Relaxed crystal structures

Ge (P43212), relaxed in HSEsol:
{"group": "P4_32_12", "cell": {"a": 5.889, "c": 6.969}, "sites": [["Ge", "4a", 0.0861, 0.0861, 0], ["Ge", "8b", 0.1702, 0.3712, 0.2504]]}

Ge (P63/mmc), relaxed in HSEsol:
{"group": "P6_3/mmc", "cell": {"a": 3.966, "c": 6.556}, "sites": [["Ge", "4f", "1/3", "2/3", 0.063]]}

Ge (I41/a), relaxed in r2SCAN:
{"group": "I4_1/a", "origin": 2, "cell": {"a": 6.993, "c": 6.808}, "sites": [["Ge", "16f", 0.0949, 0.0982, 0.8827]]}

Ge (I-42d), relaxed in r2SCAN:
{"group": "I-42d", "cell": {"a": 4.206, "c": 14.086}, "sites": [["Ge", "4a", 0, 0, 0], ["Ge", "8d", 0.3354, 0.25, 0.125]]}

Ge (R-3c), relaxed in r2SCAN:
{"group": "R-3c", "cell": {"a": 11.85, "c": 6.168}, "sites": [["Ge", "36f", 0.234, 0.1695, 0.0502]]}
